Relaxed structures from a DFT study of Br on Cu's site in Cu (Fm-3m)

They can include metastable forms and reference structures, such as a clean host or a free molecule. Learned potentials proposed many of the starting structures, and made any amorphous part.

A periodic cell (BrCu215), relaxed in r2SCAN:
216
Lattice="0 10.7276 10.7276 10.7276 0 10.7276 10.7276 10.7276 0" pbc="T T T"
Br 0 0 0
Cu 1.867 1.867 0
Cu 3.601 3.601 0
Cu 5.364 5.364 0
Cu 7.126 7.126 0
Cu 8.861 8.861 0
Cu 3.594 1.798 1.798
Cu 1.798 3.594 1.798
Cu 5.369 3.579 1.792
Cu 3.579 5.369 1.792
Cu 7.148 5.358 1.792
Cu 5.358 7.148 1.792
Cu 8.93 7.133 1.798
Cu 7.133 8.93 1.798
Cu 1.867 0 1.867
Cu 0 1.867 1.867
Cu 10.728 8.861 1.867
Cu 8.861 10.728 1.867
Cu 3.601 0 3.601
Cu 1.798 1.798 3.594
Cu 5.369 1.792 3.579
Cu 0 3.601 3.601
Cu 3.582 3.582 3.582
Cu 7.151 3.577 3.577
Cu 1.792 5.369 3.579
Cu 5.364 5.364 3.579
Cu 8.935 5.358 3.579
Cu 7.146 7.146 3.582
Cu 10.728 7.126 3.601
Cu 3.577 7.151 3.577
Cu 5.358 8.935 3.579
Cu 8.93 8.93 3.594
Cu 12.525 8.93 3.594
Cu 7.126 10.728 3.601
Cu 10.728 10.728 3.6
Cu 8.93 12.525 3.594
Cu 5.364 0 5.364
Cu 3.579 1.792 5.369
Cu 7.148 1.792 5.358
Cu 1.792 3.579 5.369
Cu 5.364 3.579 5.364
Cu 8.935 3.579 5.358
Cu 0 5.364 5.364
Cu 3.579 5.364 5.364
Cu 7.149 5.364 5.364
Cu 10.728 5.364 5.364
Cu 1.792 7.148 5.358
Cu 5.364 7.149 5.364
Cu 8.935 7.148 5.369
Cu 3.579 8.935 5.358
Cu 7.148 8.935 5.369
Cu 10.728 8.935 5.372
Cu 5.364 10.728 5.364
Cu 8.935 10.728 5.372
Cu 12.52 10.728 5.372
Cu 10.728 12.52 5.372
Cu 7.126 0 7.126
Cu 5.358 1.792 7.148
Cu 8.93 1.798 7.133
Cu 7.146 3.582 7.146
Cu 10.728 3.601 7.126
Cu 1.792 5.358 7.148
Cu 5.364 5.364 7.149
Cu 8.935 5.369 7.148
Cu 0 7.126 7.126
Cu 3.582 7.146 7.146
Cu 1.798 8.93 7.133
Cu 5.369 8.935 7.148
Cu 3.601 10.728 7.126
Cu 3.577 3.577 7.151
Cu 7.151 7.151 7.151
Cu 10.728 7.153 7.153
Cu 8.939 8.939 7.154
Cu 12.516 8.939 7.154
Cu 7.153 10.728 7.153
Cu 10.728 10.728 7.153
Cu 14.302 10.728 7.153
Cu 8.939 12.516 7.154
Cu 12.516 12.516 7.154
Cu 10.728 14.302 7.153
Cu 8.861 0 8.861
Cu 7.133 1.798 8.93
Cu 10.728 1.867 8.861
Cu 5.358 3.579 8.935
Cu 8.93 3.594 8.93
Cu 12.525 3.594 8.93
Cu 3.579 5.358 8.935
Cu 7.148 5.369 8.935
Cu 10.728 5.372 8.935
Cu 1.798 7.133 8.93
Cu 5.369 7.148 8.935
Cu 8.939 7.154 8.939
Cu 12.516 7.154 8.939
Cu 0 8.861 8.861
Cu 3.594 8.93 8.93
Cu 7.154 8.939 8.939
Cu 10.728 8.941 8.941
Cu 14.302 8.939 8.939
Cu 17.861 8.93 8.93
Cu 1.867 10.728 8.861
Cu 5.372 10.728 8.935
Cu 8.941 10.728 8.941
Cu 12.515 10.728 8.941
Cu 16.083 10.728 8.935
Cu 3.594 12.525 8.93
Cu 7.154 12.516 8.939
Cu 10.728 12.515 8.941
Cu 14.302 12.516 8.939
Cu 8.939 14.302 8.939
Cu 12.516 14.302 8.939
Cu 10.728 16.083 8.935
Cu 8.93 17.861 8.93
Cu 8.861 1.867 10.728
Cu 7.126 3.601 10.728
Cu 10.728 3.6 10.728
Cu 5.364 5.364 10.728
Cu 8.935 5.372 10.728
Cu 12.52 5.372 10.728
Cu 3.601 7.126 10.728
Cu 7.153 7.153 10.728
Cu 10.728 7.153 10.728
Cu 14.302 7.153 10.728
Cu 1.867 8.861 10.728
Cu 5.372 8.935 10.728
Cu 8.941 8.941 10.728
Cu 12.515 8.941 10.728
Cu 16.083 8.935 10.728
Cu 3.6 10.728 10.728
Cu 7.153 10.728 10.728
Cu 10.728 10.728 10.728
Cu 14.302 10.728 10.728
Cu 17.855 10.728 10.728
Cu 5.372 12.52 10.728
Cu 8.941 12.515 10.728
Cu 12.515 12.515 10.728
Cu 16.083 12.52 10.728
Cu 7.153 14.302 10.728
Cu 10.728 14.302 10.728
Cu 14.302 14.302 10.728
Cu 8.935 16.083 10.728
Cu 12.52 16.083 10.728
Cu 10.728 17.855 10.728
Cu 8.93 3.594 12.525
Cu 10.728 5.372 12.52
Cu 8.939 7.154 12.516
Cu 12.516 7.154 12.516
Cu 3.594 8.93 12.525
Cu 7.154 8.939 12.516
Cu 10.728 8.941 12.515
Cu 14.302 8.939 12.516
Cu 5.372 10.728 12.52
Cu 8.941 10.728 12.515
Cu 12.515 10.728 12.515
Cu 16.083 10.728 12.52
Cu 7.154 12.516 12.516
Cu 10.728 12.515 12.515
Cu 14.302 12.516 12.516
Cu 17.861 12.525 12.525
Cu 8.939 14.302 12.516
Cu 12.516 14.302 12.516
Cu 16.086 14.307 12.52
Cu 10.728 16.083 12.52
Cu 14.307 16.086 12.52
Cu 17.876 16.097 12.52
Cu 12.525 17.861 12.525
Cu 16.097 17.876 12.52
Cu 10.728 7.153 14.302
Cu 8.939 8.939 14.302
Cu 12.516 8.939 14.302
Cu 7.153 10.728 14.302
Cu 10.728 10.728 14.302
Cu 14.302 10.728 14.302
Cu 8.939 12.516 14.302
Cu 12.516 12.516 14.302
Cu 16.086 12.52 14.307
Cu 10.728 14.302 14.302
Cu 14.304 14.304 14.304
Cu 17.873 14.309 14.309
Cu 12.52 16.086 14.307
Cu 16.091 16.091 14.306
Cu 19.663 16.097 14.307
Cu 14.309 17.873 14.309
Cu 17.879 17.879 14.304
Cu 16.097 19.663 14.307
Cu 10.728 8.935 16.083
Cu 8.935 10.728 16.083
Cu 12.52 10.728 16.083
Cu 10.728 12.52 16.083
Cu 14.307 12.52 16.086
Cu 17.876 12.52 16.097
Cu 12.52 14.307 16.086
Cu 16.091 14.306 16.091
Cu 19.663 14.307 16.097
Cu 14.306 16.091 16.091
Cu 17.877 16.091 16.091
Cu 12.52 17.876 16.097
Cu 16.091 17.877 16.091
Cu 19.663 17.876 16.086
Cu 14.307 19.663 16.097
Cu 17.876 19.663 16.086
Cu 8.93 8.93 17.861
Cu 10.728 10.728 17.855
Cu 12.525 12.525 17.861
Cu 16.097 12.52 17.876
Cu 14.309 14.309 17.873
Cu 17.879 14.304 17.879
Cu 12.52 16.097 17.876
Cu 16.091 16.091 17.877
Cu 19.663 16.086 17.876
Cu 14.304 17.879 17.879
Cu 17.873 17.873 17.873
Cu 16.086 19.663 17.876
Cu 16.097 14.307 19.663
Cu 14.307 16.097 19.663
Cu 17.876 16.086 19.663
Cu 16.086 17.876 19.663
